Relaxed structures from a DFT study of Pt on Si's site next to interstitial C in Si (Fd-3m)

They can include metastable forms, forms that only their symmetry keeps from distorting, and reference structures, such as a clean host or a free molecule. Many lattices were held, and may come from another functional. Learned potentials proposed many of the starting structures, and made any amorphous part.

A supercell with the defect (1 C, 1 Pt and 215 Si atoms, charge -1, net moment 1 μB), relaxed in HSE06:
217
Lattice="16.3327 0 0 0 0 16.3327 0 -16.3327 0" pbc="T T T"
Si 0.678 -15.636 0.662
Si 6.139 -15.649 0.692
Si 11.532 -15.642 0.664
Si 3.406 -12.915 0.691
Si 8.847 -12.929 0.688
Si 14.28 -12.903 0.668
Si 0.678 -10.194 0.7
Si 6.127 -10.208 0.688
Si 11.569 -10.208 0.68
Si 3.412 -7.524 0.663
Si 8.847 -7.486 0.681
Si 14.287 -7.498 0.674
Si 0.678 -4.78 0.659
Si 6.152 -4.774 0.669
Si 11.556 -4.767 0.675
Si 3.418 -2.044 0.662
Si 8.86 -2.044 0.7
Si 14.274 -2.044 0.66
Si 4.769 -14.286 2.042
Si 15.645 -14.266 2.008
Si 7.482 -11.573 2.049
Si 10.206 -8.849 2.043
Si 2.039 -6.173 1.99
Si 12.917 -6.137 2.019
Si 4.787 -3.41 2.008
Si 15.639 -3.415 2.004
Si 2.045 -0.676 1.999
Si 12.883 -0.683 1.991
Si 10.195 -14.291 2.058
Si 2.037 -11.56 2.053
Si 12.924 -11.564 2.053
Si 4.764 -8.86 2.058
Si 15.646 -8.839 2.058
Si 7.491 -6.13 2.054
Si 10.214 -3.408 2.057
Si 7.494 -0.685 2.053
Si 14.222 -15.62 3.294
Si 3.434 -4.833 3.294
Si 0.679 -2.042 3.328
Si 3.397 -15.657 3.376
Si 8.843 -15.657 3.429
Si 0.672 -12.929 3.396
Si 6.121 -12.933 3.417
Si 11.56 -12.929 3.415
Si 3.398 -10.212 3.429
Si 8.844 -10.211 3.406
Si 14.287 -10.205 3.418
Si 0.679 -7.476 3.407
Si 6.126 -7.494 3.415
Si 11.567 -7.488 3.404
Si 8.85 -4.768 3.419
Si 14.276 -4.778 3.364
Si 6.125 -2.049 3.397
Si 11.577 -2.042 3.406
Si 2.044 -3.508 4.587
Si 15.547 -0.678 4.586
Si 2.028 -14.312 4.737
Si 12.955 -3.41 4.75
Si 4.741 -0.694 4.738
Si 7.461 -14.307 4.789
Si 12.932 -14.3 4.756
Si 4.747 -11.594 4.788
Si 10.198 -11.571 4.773
Si 15.651 -11.574 4.773
Si 7.484 -8.857 4.774
Si 2.033 -8.833 4.777
Si 12.931 -8.834 4.778
Si 4.755 -6.123 4.757
Si 10.221 -6.124 4.778
Si 15.643 -6.099 4.751
Si 7.48 -3.403 4.774
Si 10.222 -0.689 4.777
Si 0.554 -15.68 5.945
Si 3.373 -2.168 5.947
Si 0.573 -4.602 6.043
Si 14.457 -2.153 6.041
Si 6.079 -15.677 6.142
Si 11.633 -15.705 6.135
Si 3.377 -12.976 6.142
Si 8.846 -12.95 6.134
Si 14.302 -12.953 6.133
Si 0.676 -10.205 6.134
Si 6.105 -10.209 6.134
Si 11.568 -10.206 6.127
Si 8.848 -7.487 6.127
Si 14.288 -7.451 6.129
Si 3.351 -7.424 6.135
Si 6.101 -4.753 6.134
Si 11.605 -4.766 6.128
Si 8.85 -2.047 6.134
Si 1.468 -1.252 6.948
Si 4.658 -14.397 7.533
Si 10.239 -14.32 7.482
Si 15.671 -14.342 7.473
Si 2.037 -11.578 7.488
Si 7.462 -11.593 7.498
Si 12.936 -11.574 7.48
Si 4.735 -8.816 7.483
Si 10.232 -8.823 7.492
Si 15.65 -8.824 7.482
Si 7.481 -6.118 7.48
Si 1.942 -6.008 7.464
Si 13.047 -6.008 7.528
Si 4.712 -3.383 7.474
Si 10.231 -3.405 7.482
Pt 16.076 -2.981 7.536
Si 13.05 -0.783 7.463
Si 7.476 -0.686 7.488
C 2.088 -0.635 8.553
Si 14.538 -4.52 8.721
Si 8.854 -15.66 8.841
Si 0.689 -12.957 8.844
Si 6.074 -12.981 8.843
Si 11.578 -12.936 8.845
Si 3.396 -10.202 8.842
Si 8.848 -10.206 8.839
Si 14.293 -10.2 8.838
Si 6.12 -7.477 8.846
Si 0.664 -7.438 8.84
Si 11.627 -7.428 8.822
Si 8.855 -4.761 8.838
Si 11.618 -2.06 8.839
Si 6.098 -2.034 8.844
Si 14.321 -15.693 8.857
Si 3.362 -4.734 8.859
Si 3.322 -15.733 9.043
Si 0.882 -1.842 9.314
Si 7.492 -14.291 10.204
Si 12.946 -14.307 10.194
Si 4.764 -11.563 10.205
Si 10.214 -11.564 10.2
Si 15.653 -11.577 10.19
Si 2.033 -8.823 10.186
Si 7.491 -8.841 10.2
Si 12.937 -8.827 10.196
Si 4.749 -6.11 10.195
Si 10.228 -6.117 10.196
Si 15.633 -6.052 10.174
Si 7.479 -3.401 10.189
Si 13.004 -3.424 10.173
Si 10.233 -0.691 10.185
Si 2.03 -14.243 10.299
Si 4.813 -0.692 10.3
Si 2.13 -3.446 10.401
Si 15.609 -0.593 10.399
Si 0.679 -10.199 11.546
Si 14.301 -7.453 11.539
Si 11.602 -4.754 11.539
Si 8.857 -2.043 11.546
Si 11.573 -15.654 11.561
Si 6.167 -15.64 11.606
Si 3.415 -12.888 11.606
Si 8.851 -12.922 11.56
Si 14.294 -12.929 11.563
Si 6.134 -10.205 11.56
Si 11.574 -10.194 11.554
Si 3.401 -7.482 11.561
Si 8.862 -7.48 11.554
Si 0.672 -4.797 11.624
Si 6.126 -4.761 11.563
Si 14.258 -2.051 11.623
Si 0.675 -15.575 11.686
Si 3.481 -2.047 11.688
Si 4.777 -14.279 12.942
Si 10.211 -14.288 12.92
Si 7.49 -11.565 12.928
Si 12.929 -11.561 12.913
Si 2.038 -11.537 12.938
Si 4.768 -8.844 12.919
Si 10.21 -8.844 12.923
Si 15.65 -8.831 12.901
Si 7.494 -6.125 12.913
Si 12.93 -6.125 12.918
Si 10.223 -3.404 12.902
Si 7.518 -0.685 12.938
Si 15.635 -14.231 13.002
Si 2.05 -6.147 12.957
Si 4.824 -3.42 13.003
Si 15.651 -3.404 12.957
Si 2.055 -0.667 12.97
Si 12.908 -0.673 12.956
Si 3.42 -15.635 14.312
Si 8.855 -15.647 14.29
Si 14.273 -15.638 14.309
Si 0.683 -12.879 14.325
Si 6.134 -12.922 14.301
Si 11.568 -12.921 14.279
Si 3.408 -10.2 14.29
Si 8.851 -10.205 14.289
Si 14.292 -10.193 14.268
Si 0.681 -7.507 14.295
Si 6.134 -7.487 14.28
Si 11.571 -7.484 14.285
Si 3.417 -4.781 14.31
Si 8.861 -4.762 14.268
Si 14.282 -4.773 14.294
Si 0.684 -2.038 14.306
Si 6.176 -2.039 14.326
Si 11.548 -2.041 14.295
Si 12.928 -8.851 15.641
Si 10.203 -6.126 15.641
Si 15.647 -6.14 15.642
Si 12.914 -3.408 15.642
Si 2.048 -14.267 15.656
Si 7.493 -14.29 15.656
Si 12.912 -14.277 15.659
Si 4.766 -11.561 15.655
Si 10.208 -11.569 15.652
Si 15.644 -11.527 15.663
Si 2.041 -8.865 15.651
Si 7.486 -8.847 15.652
Si 4.777 -6.143 15.66
Si 2.048 -3.41 15.651
Si 7.527 -3.411 15.663
Si 4.787 -0.675 15.656
Si 10.19 -0.681 15.651
Si 15.644 -0.673 15.651

A supercell with the defect (1 C, 1 Pt and 215 Si atoms, charge -1, net moment 3 μB), relaxed in HSE06:
217
Lattice="16.3327 0 0 0 0 16.3327 0 -16.3327 0" pbc="T T T"
Si 11.575 -15.652 0.684
Si 0.645 -15.646 0.663
Si 6.118 -15.649 0.673
Si 3.391 -12.905 0.664
Si 8.847 -12.924 0.684
Si 14.289 -12.929 0.684
Si 0.681 -10.203 0.675
Si 6.122 -10.193 0.697
Si 11.571 -10.21 0.684
Si 3.402 -7.484 0.688
Si 8.853 -7.522 0.662
Si 14.296 -7.485 0.676
Si 0.682 -4.765 0.688
Si 6.119 -4.778 0.669
Si 11.594 -4.775 0.664
Si 3.388 -2.047 0.669
Si 8.85 -2.048 0.673
Si 14.306 -2.044 0.697
Si 4.751 -14.271 2.01
Si 10.208 -14.291 2.038
Si 2.035 -11.562 2.045
Si 7.481 -11.567 2.043
Si 12.926 -11.573 2.047
Si 15.654 -8.845 2.04
Si 7.482 -6.172 1.996
Si 12.938 -6.131 2.045
Si 4.751 -3.415 2.024
Si 10.228 -3.415 2.01
Si 1.994 -0.684 1.997
Si 7.474 -0.693 2.026
Si 12.932 -0.686 2.044
Si 15.639 -14.291 2.052
Si 10.208 -8.861 2.052
Si 4.762 -8.834 2.062
Si 2.047 -6.12 2.051
Si 15.665 -3.404 2.062
Si 3.331 -15.624 3.304
Si 8.876 -4.836 3.304
Si 8.838 -15.661 3.376
Si 14.28 -15.657 3.418
Si 0.67 -12.923 3.408
Si 6.115 -12.93 3.391
Si 11.562 -12.937 3.41
Si 3.399 -10.206 3.412
Si 8.843 -10.22 3.417
Si 14.29 -10.209 3.401
Si 0.682 -7.485 3.405
Si 6.125 -7.471 3.422
Si 11.576 -7.496 3.407
Si 3.406 -4.761 3.418
Si 14.294 -4.767 3.413
Si 6.11 -2.057 3.377
Si 11.569 -2.052 3.392
Si 0.696 -2.042 3.422
Si 7.491 -3.529 4.626
Si 4.638 -0.676 4.626
Si 7.472 -14.309 4.733
Si 10.19 -0.695 4.733
Si 2.034 -14.292 4.754
Si 12.903 -14.306 4.782
Si 4.761 -11.576 4.768
Si 10.193 -11.595 4.782
Si 15.641 -11.567 4.77
Si 12.932 -8.858 4.77
Si 2.045 -8.837 4.773
Si 7.485 -8.847 4.771
Si 4.786 -6.088 4.799
Si 10.208 -6.133 4.753
Si 15.663 -6.122 4.774
Si 2.079 -3.38 4.799
Si 12.924 -3.405 4.768
Si 15.653 -0.682 4.771
Si 6.001 -15.672 5.949
Si 8.827 -2.166 5.949
Si 0.685 -15.653 6.128
Si 11.526 -15.678 6.136
Si 3.41 -12.95 6.129
Si 8.821 -12.973 6.135
Si 14.276 -12.937 6.129
Si 0.681 -10.206 6.125
Si 6.122 -10.211 6.128
Si 11.562 -10.222 6.128
Si 3.407 -7.461 6.126
Si 8.846 -7.482 6.127
Si 14.293 -7.486 6.125
Si 0.706 -4.759 6.126
Si 11.549 -4.757 6.129
Si 6.121 -4.679 6.149
Si 3.488 -2.046 6.149
Si 14.289 -2.045 6.129
Si 6.906 -1.261 6.928
Si 10.106 -14.393 7.521
Si 4.778 -14.335 7.472
Si 15.651 -14.29 7.485
Si 2.045 -11.574 7.48
Si 7.48 -11.582 7.486
Si 12.904 -11.594 7.497
Si 4.765 -8.835 7.481
Si 10.208 -8.848 7.485
Si 15.672 -8.828 7.489
Si 7.47 -6.103 7.463
Si 12.926 -6.121 7.48
Si 2.135 -6.032 7.508
Si 10.164 -3.389 7.473
Si 15.665 -3.402 7.482
Pt 5.166 -3.002 7.536
Si 2.064 -0.697 7.464
Si 12.917 -0.686 7.486
C 7.534 -0.631 8.538
Si 3.627 -4.541 8.663
Si 3.403 -15.667 8.848
Si 14.288 -15.656 8.842
Si 6.129 -12.955 8.843
Si 11.516 -12.983 8.842
Si 0.681 -12.928 8.847
Si 3.405 -10.204 8.838
Si 8.844 -10.211 8.842
Si 14.29 -10.209 8.84
Si 6.126 -7.464 8.838
Si 11.571 -7.485 8.847
Si 0.729 -7.438 8.825
Si 8.832 -4.764 8.848
Si 14.295 -4.761 8.838
Si 0.702 -2.041 8.838
Si 11.544 -2.038 8.843
Si 8.772 -15.727 9.025
Si 6.341 -1.824 9.273
Si 4.752 -6.052 10.135
Si 2.115 -3.415 10.135
Si 2.047 -14.291 10.203
Si 12.928 -14.293 10.206
Si 4.763 -11.578 10.194
Si 10.206 -11.571 10.206
Si 15.656 -11.561 10.204
Si 2.049 -8.83 10.195
Si 7.483 -8.839 10.194
Si 12.939 -8.843 10.204
Si 10.208 -6.119 10.204
Si 15.669 -6.117 10.195
Si 12.921 -3.403 10.194
Si 15.66 -0.684 10.194
Si 7.471 -14.249 10.29
Si 10.25 -0.695 10.289
Si 7.564 -3.469 10.354
Si 4.697 -0.602 10.355
Si 3.418 -7.446 11.521
Si 0.72 -4.747 11.521
Si 0.679 -15.652 11.562
Si 11.602 -15.645 11.606
Si 3.401 -12.923 11.571
Si 8.854 -12.897 11.606
Si 14.291 -12.924 11.56
Si 0.685 -10.192 11.558
Si 6.124 -10.206 11.553
Si 11.576 -10.209 11.56
Si 8.847 -7.487 11.562
Si 14.307 -7.481 11.558
Si 6.109 -4.801 11.603
Si 11.576 -4.765 11.571
Si 3.365 -2.057 11.603
Si 14.293 -2.042 11.553
Si 6.112 -15.594 11.66
Si 8.905 -2.054 11.66
Si 10.214 -14.285 12.943
Si 15.652 -14.287 12.92
Si 2.04 -11.555 12.922
Si 12.932 -11.567 12.928
Si 7.479 -11.548 12.943
Si 4.762 -8.826 12.895
Si 10.212 -8.848 12.92
Si 15.657 -8.842 12.927
Si 2.047 -6.119 12.904
Si 7.488 -6.146 12.947
Si 12.944 -6.127 12.922
Si 4.761 -3.405 12.943
Si 15.673 -3.404 12.895
Si 2.02 -0.678 12.947
Si 12.951 -0.687 12.943
Si 4.744 -14.245 12.99
Si 10.253 -3.422 12.99
Si 7.488 -0.678 12.957
Si 3.385 -15.646 14.305
Si 8.853 -15.646 14.305
Si 14.295 -15.648 14.29
Si 0.677 -12.921 14.281
Si 6.124 -12.894 14.324
Si 11.575 -12.925 14.298
Si 3.404 -10.183 14.27
Si 8.852 -10.204 14.289
Si 14.294 -10.205 14.288
Si 0.69 -7.476 14.281
Si 6.123 -7.502 14.293
Si 11.578 -7.489 14.281
Si 3.395 -4.771 14.288
Si 8.853 -4.782 14.305
Si 14.316 -4.763 14.27
Si 0.664 -2.043 14.293
Si 6.122 -2.044 14.302
Si 11.605 -2.043 14.324
Si 7.484 -8.863 15.646
Si 2.044 -8.838 15.647
Si 4.758 -6.135 15.644
Si 15.661 -6.122 15.647
Si 2.032 -3.408 15.644
Si 15.636 -0.682 15.647
Si 2.024 -14.281 15.655
Si 7.485 -14.282 15.658
Si 12.934 -14.291 15.654
Si 10.208 -11.565 15.654
Si 15.651 -11.567 15.651
Si 4.754 -11.529 15.658
Si 12.932 -8.848 15.651
Si 10.218 -6.143 15.655
Si 7.486 -3.413 15.653
Si 12.97 -3.412 15.658
Si 4.753 -0.68 15.653
Si 10.216 -0.681 15.659
